Relaxed structures: P-3m1 BaMg2As2(0001) on F-43m ZnS(110)

5 cells of BaMg2As2(0001) on 4 of ZnS(110), with [1-100] along [1-10]; the film is strained by −1.9% and −3.8% in the plane and +1.8% along its normal. The learned potential PET-MAD placed the film on the substrate, for up to three pairs of terminations. DFT then relaxed up to 6 Å on each side of the interface, with the rest of the substrate held and the rest of the film rigid, and the same atoms of each slab alone.

The interface (30 As, 15 Ba, 30 Mg, 40 S and 40 Zn atoms), relaxed in r2SCAN+rVV10:
155
Lattice="-7.595 0 0 -3.7975 -10.7409 0 0 0 56" pbc="T T F"
S -7.597 -6.62 7.549
S -3.799 -6.62 7.549
S -7.597 -1.25 7.549
S -3.799 -1.25 7.549
Zn -9.497 -7.673 8.114
Zn -5.699 -7.673 8.114
Zn -5.699 -2.303 8.114
Zn -1.902 -2.303 8.114
Zn -7.593 -5.375 9.489
Zn -3.796 -5.375 9.489
Zn -7.593 -0.004 9.489
Zn -3.796 -0.004 9.489
S -9.493 -9.398 9.59
S -5.695 -9.398 9.59
S -5.695 -4.027 9.59
S -1.898 -4.027 9.59
S -7.594 -6.694 11.447
S -3.796 -6.694 11.447
S -7.594 -1.323 11.447
S -3.796 -1.323 11.447
Zn -9.493 -8.045 11.497
Zn -5.695 -8.045 11.497
Zn -5.695 -2.675 11.497
Zn -1.898 -2.675 11.497
S -9.494 -9.398 13.367
S -5.696 -9.398 13.367
Zn -7.595 -5.37 13.367
Zn -3.798 -5.37 13.367
S -5.696 -4.028 13.367
S -1.899 -4.028 13.367
Zn -3.798 0 13.367
Zn 0 0 13.367
Zn -9.494 -8.056 15.266
Zn -5.696 -8.056 15.266
S -7.595 -6.713 15.266
S -3.798 -6.713 15.266
Zn -5.696 -2.685 15.266
Zn -1.899 -2.685 15.266
S -7.595 -1.343 15.266
S -3.798 -1.343 15.266
S -9.494 -9.398 17.165
S -5.696 -9.398 17.165
Zn -7.595 -5.37 17.165
Zn -3.798 -5.37 17.165
S -5.696 -4.028 17.165
S -1.899 -4.028 17.165
Zn -3.798 0 17.165
Zn 0 0 17.165
Zn -9.494 -8.056 19.064
Zn -5.696 -8.056 19.064
S -7.595 -6.713 19.064
S -3.798 -6.713 19.064
Zn -5.696 -2.685 19.064
Zn -1.899 -2.685 19.064
S -7.595 -1.343 19.064
S -3.798 -1.343 19.064
S -9.476 -9.409 20.932
S -5.705 -9.432 20.931
Zn -3.791 -5.341 20.9
Zn -11.377 -10.738 20.979
Zn -7.603 -5.393 21.009
S -5.701 -4.039 20.954
S -1.895 -4.014 20.95
Zn -3.804 -0.047 21.026
Zn -9.474 -8.066 22.811
Zn -5.712 -8.088 22.816
S -3.81 -6.751 22.757
Zn -5.674 -2.702 22.841
Zn -1.908 -2.565 22.788
S -7.576 -6.721 22.947
S -7.548 -1.365 22.868
S -3.831 -1.295 23.016
Zn -3.8 -5.037 24.19
S -5.61 -9.498 24.611
S -1.849 -4.042 24.558
S -9.641 -9.354 24.679
S -5.673 -3.984 24.84
Zn -7.597 -5.448 24.948
Zn -7.577 -0.258 24.928
Zn -7.648 -10.457 24.975
Mg -9.225 -8.153 26.809
Mg -5.245 -1.929 26.795
Mg -1.618 -3.579 26.912
Mg -5.353 -9.823 26.996
Mg -5.2 -5.74 27.062
As -7.768 -1.382 27.243
As -7.818 -5.906 27.404
As -7.84 -10.341 27.593
As -3.995 -7.877 27.937
As -3.952 -3.709 28.095
Ba -10.311 -10.157 29.817
Ba -6.554 -7.973 29.859
Ba -2.64 -5.849 29.921
Ba -6.541 -3.669 29.881
Ba -2.675 -1.493 29.886
As -5.225 -10.124 32.028
As -9.023 -7.976 32.028
As -5.225 -5.828 32.028
As -1.428 -3.679 32.028
As -5.225 -1.531 32.028
Mg -7.744 -10.124 32.847
Mg -3.947 -7.976 32.847
Mg -7.745 -5.828 32.847
Mg -3.947 -3.68 32.847
Mg -7.745 -1.531 32.847
Mg -5.238 -10.126 34.749
Mg -9.035 -7.978 34.749
Mg -5.238 -5.83 34.749
Mg -1.44 -3.681 34.749
Mg -5.238 -1.533 34.749
As -7.755 -10.125 35.569
As -3.958 -7.977 35.569
As -7.755 -5.829 35.569
As -3.958 -3.68 35.569
As -7.755 -1.532 35.569
Ba -10.287 -10.125 37.732
Ba -6.49 -7.977 37.732
Ba -2.692 -5.828 37.732
Ba -6.49 -3.68 37.732
Ba -2.692 -1.532 37.732
As -5.225 -10.124 39.896
As -9.023 -7.976 39.896
As -5.225 -5.828 39.896
As -1.428 -3.679 39.896
As -5.225 -1.531 39.896
Mg -7.744 -10.124 40.715
Mg -3.947 -7.976 40.715
Mg -7.745 -5.828 40.715
Mg -3.947 -3.68 40.715
Mg -7.745 -1.531 40.715
Mg -5.238 -10.126 42.617
Mg -9.035 -7.978 42.617
Mg -5.238 -5.83 42.617
Mg -1.44 -3.681 42.617
Mg -5.238 -1.533 42.617
As -7.755 -10.125 43.436
As -3.958 -7.977 43.436
As -7.755 -5.829 43.436
As -3.958 -3.68 43.436
As -7.755 -1.532 43.436
Ba -10.275 -10.123 45.587
Ba -6.478 -7.975 45.587
Ba -2.68 -5.827 45.587
Ba -6.477 -3.679 45.587
Ba -2.68 -1.53 45.587
As -5.213 -10.13 47.817
As -9.01 -7.982 47.817
As -5.213 -5.834 47.817
As -1.415 -3.685 47.817
As -5.213 -1.537 47.817
Mg -7.731 -10.128 48.455
Mg -3.933 -7.98 48.455
Mg -7.731 -5.832 48.455
Mg -3.933 -3.683 48.455
Mg -7.731 -1.535 48.455

The strained slab of P-3m1 BaMg2As2(0001) alone (30 As, 15 Ba and 30 Mg atoms), relaxed in r2SCAN+rVV10:
75
Lattice="-7.595 0 0 -3.7975 -10.7409 0 0 0 34.56" pbc="T T F"
Mg -5.261 -10.122 6.555
Mg -9.059 -7.972 6.556
Mg -5.261 -5.824 6.556
Mg -1.465 -3.677 6.557
Mg -5.262 -1.529 6.556
As -7.777 -10.121 7.2
As -3.98 -7.974 7.197
As -7.777 -5.825 7.201
As -3.979 -3.676 7.2
As -7.777 -1.529 7.198
Ba -10.302 -10.118 9.427
Ba -6.505 -7.969 9.425
Ba -2.707 -5.82 9.429
Ba -6.505 -3.673 9.427
Ba -2.707 -1.524 9.425
As -5.225 -10.119 11.577
As -9.022 -7.971 11.577
As -5.225 -5.822 11.577
As -1.427 -3.674 11.577
As -5.225 -1.526 11.577
Mg -7.744 -10.119 12.396
Mg -3.946 -7.971 12.396
Mg -7.744 -5.822 12.396
Mg -3.946 -3.674 12.396
Mg -7.744 -1.526 12.396
Mg -5.237 -10.12 14.298
Mg -9.035 -7.972 14.298
Mg -5.237 -5.824 14.298
Mg -1.44 -3.676 14.298
Mg -5.237 -1.528 14.298
As -7.755 -10.12 15.118
As -3.957 -7.971 15.118
As -7.755 -5.823 15.118
As -3.957 -3.675 15.118
As -7.755 -1.527 15.118
Ba -10.287 -10.119 17.282
Ba -6.489 -7.971 17.282
Ba -2.692 -5.823 17.282
Ba -6.489 -3.675 17.282
Ba -2.692 -1.527 17.282
As -5.225 -10.119 19.445
As -9.022 -7.971 19.445
As -5.225 -5.822 19.445
As -1.427 -3.674 19.445
As -5.225 -1.526 19.445
Mg -7.744 -10.119 20.264
Mg -3.946 -7.971 20.264
Mg -7.744 -5.822 20.264
Mg -3.946 -3.674 20.264
Mg -7.744 -1.526 20.264
Mg -5.237 -10.12 22.166
Mg -9.035 -7.972 22.166
Mg -5.237 -5.824 22.166
Mg -1.44 -3.676 22.166
Mg -5.237 -1.528 22.166
As -7.755 -10.12 22.986
As -3.957 -7.971 22.986
As -7.755 -5.823 22.986
As -3.957 -3.675 22.986
As -7.755 -1.527 22.986
Ba -10.274 -10.118 25.137
Ba -6.477 -7.97 25.137
Ba -2.679 -5.821 25.137
Ba -6.477 -3.673 25.137
Ba -2.679 -1.525 25.137
As -5.212 -10.125 27.367
As -9.009 -7.976 27.367
As -5.212 -5.828 27.367
As -1.414 -3.68 27.367
As -5.212 -1.532 27.367
Mg -7.73 -10.123 28.005
Mg -3.933 -7.974 28.005
Mg -7.73 -5.826 28.005
Mg -3.933 -3.678 28.005
Mg -7.73 -1.53 28.005
